Relaxed structures from a DFT study of interstitial Fe at the 90° Shockley partial in Si (Fd-3m)

They can include metastable forms and reference structures, such as a clean host or a free molecule. Learned potentials proposed many of the starting structures, and made any amorphous part.

The host after the guest has left (Si576), relaxed in r2SCAN:
576
Lattice="18.8433 -18.9121 -0.0004 21.0148 18.9121 -0.0003 0 0 15.3992" pbc="T T T"
Si 16.422 -13.025 0.028
Si 23.077 -12.992 0.042
Si 18.643 -12.226 0.027
Si 25.25 -12.156 0.04
Si 11.921 -9.865 0.022
Si 7.474 -6.652 0.048
Si 9.706 -5.789 0.043
Si 35.47 0.321 0.022
Si 35.285 2.699 0.042
Si 32.925 6.642 0.035
Si 26.249 9.063 0.005
Si 15.201 9.817 0.002
Si 21.785 9.845 0.001
Si 28.488 9.862 0.034
Si 21.758 12.205 0.033
Si 17.352 12.969 0.041
Si 23.972 12.997 0.042
Si 21 -16.156 0.086
Si 16.499 -15.391 0.052
Si 9.698 -3.373 0.064
Si 31.783 -2.862 0.135
Si 5.071 -2.748 0.099
Si 37.818 -0.421 0.075
Si 8.642 2.899 0.127
Si 30.633 3.431 0.114
Si 4.333 3.568 0.093
Si 30.676 5.828 0.069
Si 15.178 12.145 0.059
Si 17.272 15.314 0.093
Si 23.876 15.356 0.077
Si 19.428 16.152 0.07
Si 4.74 -0.393 0.248
Si 2.482 0.4 0.169
Si 9.091 0.621 0.526
Si 31.172 -0.613 0.57
Si 11.359 0.629 1.424
Si 28.958 -0.643 1.534
Si 15.741 -0.4 1.7
Si 19.892 -3.55 1.845
Si 26.403 -3.611 1.846
Si 13.15 -3.478 1.824
Si 28.609 -2.93 1.837
Si 15.449 -2.746 1.826
Si 22.125 -2.743 1.846
Si 22.353 -0.39 1.812
Si 18.003 0.388 1.77
Si 24.583 0.42 1.798
Si 18.277 2.737 1.829
Si 11.769 2.912 1.787
Si 20.512 3.542 1.846
Si 13.984 3.596 1.81
Si 15.286 -9.852 1.922
Si 21.935 -9.856 1.921
Si 28.517 -9.794 1.878
Si 17.517 -9.066 1.915
Si 24.131 -9.048 1.917
Si 30.735 -6.785 1.882
Si 17.554 -6.702 1.879
Si 24.151 -6.707 1.884
Si 13.085 -5.86 1.877
Si 19.787 -5.909 1.878
Si 26.354 -5.942 1.869
Si 24.928 2.762 1.866
Si 27.216 3.521 1.893
Si 14.046 5.935 1.852
Si 20.625 5.901 1.878
Si 27.311 5.891 1.913
Si 16.255 6.693 1.878
Si 22.856 6.698 1.891
Si 9.681 6.802 1.867
Si 16.282 9.035 1.92
Si 22.897 9.06 1.921
Si 11.901 9.811 1.88
Si 18.48 9.836 1.921
Si 25.126 9.85 1.934
Si 17.658 -16.161 1.983
Si 19.863 -15.364 1.994
Si 13.076 -13.034 1.961
Si 19.766 -13.008 1.958
Si 15.302 -12.224 1.951
Si 21.967 -12.209 1.958
Si 10.81 -9.032 1.952
Si 10.828 -6.626 1.955
Si 32.912 -5.979 1.974
Si 6.321 -5.885 1.977
Si 32.851 -3.644 2.047
Si 6.251 -3.513 2.009
Si 34.983 -2.773 2.004
Si 8.471 -2.649 2.023
Si 38.932 0.385 2.007
Si 31.921 2.672 2.028
Si 5.435 2.77 2.027
Si 34.154 3.503 1.982
Si 7.562 3.664 2.039
Si 7.503 5.995 1.971
Si 29.57 6.652 1.983
Si 29.598 9.048 1.968
Si 18.449 12.187 1.958
Si 25.109 12.219 1.961
Si 20.64 12.999 1.958
Si 20.54 15.358 1.993
Si 22.734 16.151 2.003
Si 1.361 -0.407 2.052
Si 34.555 -0.432 2.087
Si 5.813 0.424 2.191
Si 8.091 -0.31 2.384
Si 32.281 0.333 2.371
Si 12.374 -0.305 3.421
Si 28.012 0.314 3.515
Si 14.667 0.403 3.6
Si 12.028 -2.648 3.741
Si 19.06 -0.406 3.716
Si 25.724 -0.399 3.656
Si 21.304 0.406 3.739
Si 14.988 2.749 3.729
Si 10.768 3.762 3.738
Si 18.632 -9.849 3.845
Si 25.221 -9.825 3.846
Si 14.165 -9.056 3.844
Si 20.847 -9.055 3.842
Si 27.419 -9.049 3.807
Si 14.196 -6.675 3.808
Si 20.88 -6.696 3.808
Si 27.423 -6.729 3.797
Si 29.643 -6.05 3.8
Si 16.45 -5.909 3.8
Si 23.094 -5.892 3.806
Si 29.646 -3.745 3.779
Si 16.549 -3.546 3.76
Si 23.194 -3.536 3.775
Si 18.809 -2.758 3.768
Si 25.414 -2.745 3.763
Si 28.375 2.662 3.776
Si 21.588 2.755 3.776
Si 17.212 3.53 3.757
Si 23.843 3.556 3.793
Si 17.319 5.885 3.796
Si 23.956 5.917 3.819
Si 10.774 6.067 3.781
Si 12.993 6.743 3.783
Si 19.534 6.687 3.806
Si 26.207 6.694 3.838
Si 19.573 9.044 3.839
Si 12.998 9.063 3.807
Si 15.196 9.835 3.843
Si 21.785 9.847 3.847
Si 20.993 -16.155 3.925
Si 16.539 -15.359 3.911
Si 16.445 -12.999 3.881
Si 23.074 -12.994 3.889
Si 18.661 -12.21 3.88
Si 25.248 -12.159 3.889
Si 11.926 -9.857 3.875
Si 7.475 -6.649 3.9
Si 9.708 -5.79 3.892
Si 9.7 -3.373 3.912
Si 5.073 -2.745 3.941
Si 35.34 2.75 3.917
Si 30.71 3.38 3.934
Si 4.328 3.566 3.938
Si 30.705 5.798 3.904
Si 32.941 6.655 3.887
Si 26.248 9.07 3.861
Si 28.488 9.868 3.891
Si 15.168 12.171 3.891
Si 21.759 12.207 3.875
Si 17.344 12.993 3.879
Si 23.972 13 3.887
Si 17.247 15.347 3.919
Si 23.88 15.36 3.919
Si 19.422 16.156 3.922
Si 31.775 -2.877 3.992
Si 37.925 -0.401 3.974
Si 2.466 0.399 3.979
Si 35.658 0.391 3.984
Si 8.642 2.9 3.977
Si 4.73 -0.391 4.074
Si 31.325 -0.598 4.412
Si 9.094 0.623 4.374
Si 11.359 0.63 5.274
Si 29.067 -0.609 5.351
Si 15.735 -0.4 5.556
Si 22.413 -0.389 5.645
Si 17.994 0.389 5.633
Si 24.677 0.403 5.609
Si 11.769 2.913 5.638
Si 28.518 -9.793 5.73
Si 30.74 -6.78 5.736
Si 17.559 -6.696 5.731
Si 24.167 -6.692 5.735
Si 13.085 -5.858 5.728
Si 19.793 -5.904 5.73
Si 26.373 -5.921 5.72
Si 26.438 -3.583 5.692
Si 13.148 -3.477 5.676
Si 19.901 -3.545 5.697
Si 28.653 -2.893 5.684
Si 15.448 -2.746 5.678
Si 22.138 -2.739 5.699
Si 18.272 2.737 5.683
Si 24.964 2.751 5.701
Si 20.505 3.543 5.7
Si 27.265 3.489 5.71
Si 13.982 3.6 5.662
Si 14.044 5.94 5.706
Si 20.623 5.9 5.729
Si 27.33 5.869 5.748
Si 16.254 6.698 5.722
Si 22.851 6.703 5.743
Si 9.68 6.803 5.718
Si 11.902 9.816 5.732
Si 17.694 -16.143 5.84
Si 19.889 -15.349 5.847
Si 13.087 -13.02 5.816
Si 19.784 -12.994 5.81
Si 15.315 -12.214 5.804
Si 21.981 -12.198 5.81
Si 15.292 -9.843 5.774
Si 21.946 -9.844 5.772
Si 17.524 -9.059 5.767
Si 10.813 -9.029 5.804
Si 24.142 -9.036 5.768
Si 10.828 -6.624 5.806
Si 32.921 -5.978 5.825
Si 6.318 -5.877 5.825
Si 34.177 3.52 5.842
Si 7.501 5.996 5.821
Si 29.591 6.629 5.82
Si 16.281 9.04 5.759
Si 29.607 9.036 5.812
Si 22.895 9.064 5.77
Si 18.479 9.842 5.763
Si 25.123 9.857 5.784
Si 18.452 12.195 5.791
Si 25.108 12.225 5.809
Si 20.648 12.996 5.803
Si 20.553 15.351 5.832
Si 22.745 16.151 5.848
Si 32.866 -3.644 5.898
Si 6.25 -3.507 5.856
Si 35.002 -2.768 5.855
Si 8.471 -2.647 5.871
Si 1.433 -0.4 5.907
Si 39.051 0.412 5.867
Si 31.958 2.65 5.889
Si 5.429 2.771 5.874
Si 7.558 3.664 5.887
Si 34.634 -0.419 5.96
Si 5.804 0.424 6.027
Si 8.084 -0.309 6.225
Si 32.359 0.315 6.277
Si 12.366 -0.305 7.272
Si 28.084 0.323 7.364
Si 25.782 -0.392 7.503
Si 14.657 0.403 7.452
Si 27.436 -6.716 7.649
Si 29.67 -3.724 7.635
Si 16.553 -3.543 7.61
Si 23.217 -3.526 7.626
Si 18.816 -2.755 7.617
Si 25.443 -2.734 7.615
Si 12.024 -2.648 7.591
Si 19.086 -0.405 7.559
Si 21.347 0.402 7.576
Si 14.986 2.747 7.579
Si 28.4 2.669 7.626
Si 21.6 2.754 7.618
Si 17.208 3.535 7.608
Si 23.857 3.547 7.625
Si 10.765 3.763 7.589
Si 17.316 5.891 7.645
Si 10.773 6.07 7.633
Si 12.99 6.752 7.637
Si 16.46 -12.986 7.734
Si 23.081 -12.987 7.743
Si 18.674 -12.199 7.731
Si 25.253 -12.151 7.741
Si 11.929 -9.852 7.727
Si 18.641 -9.84 7.697
Si 25.229 -9.816 7.698
Si 14.169 -9.052 7.696
Si 20.857 -9.046 7.693
Si 27.426 -9.037 7.658
Si 14.198 -6.671 7.658
Si 20.892 -6.688 7.659
Si 7.473 -6.646 7.744
Si 29.655 -6.031 7.654
Si 16.453 -5.906 7.651
Si 23.108 -5.882 7.657
Si 9.706 -5.787 7.742
Si 23.962 5.911 7.659
Si 19.532 6.688 7.653
Si 26.213 6.686 7.67
Si 32.95 6.661 7.742
Si 19.574 9.043 7.681
Si 12.996 9.076 7.664
Si 26.249 9.065 7.702
Si 15.202 9.827 7.689
Si 21.785 9.847 7.697
Si 28.487 9.87 7.727
Si 15.186 12.157 7.732
Si 21.762 12.206 7.724
Si 17.362 12.982 7.722
Si 23.974 13 7.738
Si 21.004 -16.149 7.783
Si 16.564 -15.344 7.765
Si 9.696 -3.371 7.763
Si 5.076 -2.744 7.793
Si 38.028 -0.397 7.797
Si 2.507 0.409 7.841
Si 35.805 0.418 7.779
Si 35.373 2.761 7.766
Si 8.638 2.902 7.827
Si 30.74 3.375 7.786
Si 4.336 3.572 7.792
Si 30.718 5.796 7.755
Si 17.282 15.332 7.752
Si 23.883 15.359 7.769
Si 19.452 16.152 7.76
Si 31.81 -2.886 7.857
Si 4.754 -0.387 7.933
Si 9.081 0.622 8.224
Si 31.414 -0.611 8.339
Si 11.349 0.628 9.124
Si 29.137 -0.582 9.227
Si 15.738 -0.399 9.399
Si 26.466 -3.566 9.549
Si 13.147 -3.477 9.525
Si 19.909 -3.542 9.545
Si 28.683 -2.857 9.541
Si 15.447 -2.745 9.526
Si 22.149 -2.734 9.546
Si 22.44 -0.387 9.495
Si 17.999 0.39 9.469
Si 24.716 0.403 9.46
Si 18.277 2.739 9.527
Si 24.962 2.754 9.543
Si 11.765 2.91 9.487
Si 20.512 3.545 9.543
Si 27.251 3.5 9.541
Si 13.98 3.595 9.51
Si 15.297 -9.839 9.625
Si 21.952 -9.838 9.624
Si 28.524 -9.78 9.583
Si 17.528 -9.055 9.617
Si 24.149 -9.026 9.619
Si 17.563 -6.693 9.581
Si 24.18 -6.682 9.587
Si 30.746 -6.744 9.6
Si 13.084 -5.858 9.578
Si 19.797 -5.901 9.579
Si 26.389 -5.904 9.573
Si 14.045 5.934 9.552
Si 20.624 5.903 9.576
Si 27.324 5.878 9.589
Si 16.252 6.698 9.574
Si 22.856 6.699 9.587
Si 29.577 6.656 9.646
Si 9.683 6.812 9.571
Si 16.282 9.04 9.612
Si 22.896 9.061 9.618
Si 11.902 9.842 9.591
Si 18.485 9.827 9.609
Si 25.126 9.851 9.631
Si 18.464 12.173 9.632
Si 17.694 -16.146 9.7
Si 19.89 -15.347 9.704
Si 13.101 -13.016 9.667
Si 19.785 -12.991 9.665
Si 15.324 -12.208 9.656
Si 21.983 -12.193 9.663
Si 10.811 -9.027 9.653
Si 10.826 -6.622 9.656
Si 32.949 -6.001 9.669
Si 6.318 -5.882 9.676
Si 32.927 -3.678 9.737
Si 6.247 -3.51 9.71
Si 35.052 -2.78 9.679
Si 8.468 -2.647 9.724
Si 34.829 -0.408 9.708
Si 39.089 0.414 9.719
Si 31.992 2.665 9.749
Si 5.434 2.774 9.729
Si 34.202 3.525 9.696
Si 7.562 3.668 9.74
Si 7.506 6.002 9.673
Si 29.6 9.052 9.65
Si 25.108 12.221 9.66
Si 20.653 12.991 9.653
Si 20.562 15.346 9.681
Si 22.753 16.15 9.699
Si 1.459 -0.398 9.759
Si 5.803 0.426 9.895
Si 8.082 -0.309 10.085
Si 32.627 0.362 10.069
Si 12.368 -0.305 11.119
Si 28.146 0.343 11.249
Si 14.662 0.403 11.298
Si 12.024 -2.648 11.441
Si 19.077 -0.405 11.398
Si 25.82 -0.392 11.365
Si 21.331 0.404 11.407
Si 14.989 2.747 11.426
Si 10.766 3.761 11.438
Si 18.636 -9.848 11.548
Si 25.244 -9.797 11.548
Si 14.164 -9.056 11.545
Si 20.852 -9.049 11.543
Si 27.443 -9.003 11.509
Si 14.196 -6.674 11.508
Si 20.89 -6.69 11.508
Si 27.471 -6.668 11.503
Si 16.45 -5.908 11.499
Si 23.107 -5.88 11.506
Si 29.688 -5.925 11.516
Si 29.735 -3.578 11.516
Si 16.55 -3.545 11.457
Si 23.221 -3.524 11.475
Si 18.812 -2.756 11.461
Si 25.452 -2.729 11.467
Si 28.371 2.699 11.46
Si 21.599 2.755 11.465
Si 17.212 3.534 11.454
Si 23.858 3.548 11.473
Si 17.318 5.89 11.494
Si 23.961 5.911 11.508
Si 10.774 6.066 11.48
Si 12.993 6.743 11.481
Si 19.534 6.69 11.505
Si 26.213 6.683 11.521
Si 19.573 9.047 11.538
Si 13.001 9.064 11.505
Si 15.202 9.825 11.546
Si 21.786 9.845 11.548
Si 21.006 -16.149 11.637
Si 16.541 -15.363 11.626
Si 16.447 -13.003 11.587
Si 23.087 -12.981 11.593
Si 18.663 -12.208 11.585
Si 25.26 -12.137 11.591
Si 11.926 -9.854 11.576
Si 7.473 -6.65 11.596
Si 9.705 -5.788 11.593
Si 9.696 -3.371 11.613
Si 5.072 -2.746 11.648
Si 38.071 -0.406 11.647
Si 35.864 0.379 11.625
Si 35.349 2.714 11.632
Si 30.672 3.444 11.579
Si 4.339 3.576 11.644
Si 30.695 5.839 11.572
Si 32.937 6.658 11.581
Si 26.249 9.062 11.553
Si 28.487 9.865 11.58
Si 15.184 12.156 11.598
Si 21.76 12.204 11.579
Si 17.373 12.948 11.56
Si 23.972 12.998 11.59
Si 17.302 15.283 11.579
Si 23.879 15.358 11.626
Si 19.459 16.14 11.612
Si 31.944 -2.853 11.692
Si 2.482 0.404 11.719
Si 8.641 2.9 11.678
Si 4.739 -0.39 11.797
Si 9.087 0.621 12.077
Si 32.489 -0.618 12.231
Si 11.355 0.628 12.974
Si 15.739 -0.399 13.247
Si 34.643 -0.607 13.346
Si 22.405 -0.39 13.325
Si 28.933 -0.421 13.312
Si 18.001 0.39 13.316
Si 24.666 0.404 13.285
Si 11.769 2.911 13.337
Si 28.519 -9.792 13.427
Si 30.739 -6.778 13.429
Si 17.549 -6.711 13.429
Si 24.181 -6.674 13.435
Si 13.083 -5.858 13.427
Si 19.784 -5.913 13.426
Si 26.391 -5.884 13.423
Si 19.896 -3.551 13.39
Si 13.148 -3.477 13.374
Si 26.48 -3.536 13.405
Si 28.697 -2.78 13.434
Si 15.448 -2.746 13.375
Si 22.133 -2.741 13.388
Si 18.277 2.739 13.376
Si 24.954 2.751 13.396
Si 20.512 3.544 13.392
Si 27.247 3.496 13.408
Si 13.984 3.595 13.36
Si 14.047 5.934 13.402
Si 20.625 5.902 13.426
Si 27.321 5.874 13.445
Si 16.255 6.695 13.425
Si 22.856 6.698 13.438
Si 9.681 6.803 13.416
Si 11.899 9.817 13.425
Si 19.781 -12.998 13.513
Si 15.267 -12.265 13.501
Si 21.98 -12.195 13.511
Si 15.268 -9.879 13.473
Si 21.951 -9.839 13.471
Si 17.505 -9.081 13.465
Si 10.809 -9.029 13.502
Si 24.149 -9.022 13.467
Si 10.826 -6.624 13.505
Si 32.929 -6.018 13.544
Si 6.318 -5.883 13.527
Si 35.079 -2.896 13.522
Si 34.052 3.393 13.528
Si 34.04 5.807 13.506
Si 7.503 5.996 13.521
Si 29.579 6.641 13.509
Si 16.283 9.038 13.466
Si 29.6 9.041 13.507
Si 22.896 9.061 13.47
Si 18.481 9.838 13.469
Si 25.126 9.85 13.482
Si 18.453 12.189 13.503
Si 25.107 12.22 13.511
Si 20.648 12.99 13.51
Si 20.548 15.344 13.544
Si 17.687 -16.157 13.55
Si 19.884 -15.354 13.554
Si 32.909 -3.699 13.624
Si 6.248 -3.512 13.561
Si 8.468 -2.648 13.574
Si 1.415 -0.405 13.642
Si 39.019 0.396 13.619
Si 31.705 2.663 13.571
Si 5.434 2.77 13.58
Si 7.561 3.664 13.589
Si 22.74 16.148 13.558
Si 5.804 0.423 13.747
Si 31.106 0.362 13.805
Si 8.085 -0.31 13.935
Si 12.372 -0.306 14.97
Si 14.665 0.403 15.148
Si 19.076 -0.406 15.248
Si 27.81 0.371 15.193
Si 27.426 -6.724 15.346
Si 29.645 -6.048 15.346
Si 16.448 -5.911 15.348
Si 29.661 -3.742 15.341
Si 16.549 -3.546 15.306
Si 23.187 -3.542 15.321
Si 18.811 -2.758 15.311
Si 25.403 -2.747 15.317
Si 12.026 -2.648 15.29
Si 25.597 -0.393 15.263
Si 21.329 0.403 15.26
Si 14.99 2.747 15.277
Si 21.596 2.754 15.316
Si 17.213 3.533 15.306
Si 23.853 3.549 15.326
Si 10.768 3.761 15.287
Si 17.319 5.888 15.346
Si 10.774 6.066 15.329
Si 12.992 6.743 15.33
Si 18.623 -9.862 15.394
Si 25.224 -9.822 15.396
Si 14.159 -9.062 15.392
Si 20.84 -9.062 15.39
Si 27.42 -9.044 15.354
Si 14.194 -6.678 15.355
Si 20.875 -6.703 15.355
Si 23.089 -5.896 15.353
Si 28.305 2.696 15.373
Si 23.96 5.911 15.36
Si 19.535 6.689 15.356
Si 26.212 6.685 15.376
Si 19.572 9.046 15.39
Si 12.997 9.064 15.353
